Relaxed surfaces of Mo2O3 (R-3c)

Miller indices refer to the conventional cell with roughly a = 5.3 Å, c = 14.5 Å. A slab's termination, or an adsorbate's site, needn't be the most stable one. Unless it was free, the lattice is the bulk crystal's, which may come from another functional.

A (01-12) slab with H added as an adsorbate (HMo8O12, net moment 1 μB), relaxed in r2SCAN+U with the first 6 atoms held:
21
Lattice="5.293 0 0 0 5.8273 0 0 0 20.9021" pbc="T T F"
O 1.822 0.923 6.097
O 0.826 3.837 6.101
Mo 0.097 1.925 6.57
Mo 2.553 4.839 6.568
O 4.281 0.221 7.213
O 3.66 3.137 7.219
Mo 2.661 1.437 7.964
Mo 5.271 4.354 7.964
O 0.815 2.405 8.471
O 1.841 5.312 8.457
O 4.41 4.362 9.875
O 3.523 1.514 9.95
Mo 0.033 2.541 10.415
Mo 2.704 5.366 10.441
O 1.076 0.859 11.2
O 1.689 3.676 11.21
Mo 2.753 1.937 11.815
Mo 0.113 5.004 12.077
O 3.534 0.095 12.313
O 4.554 2.952 12.478
H 5.018 2.43 13.141
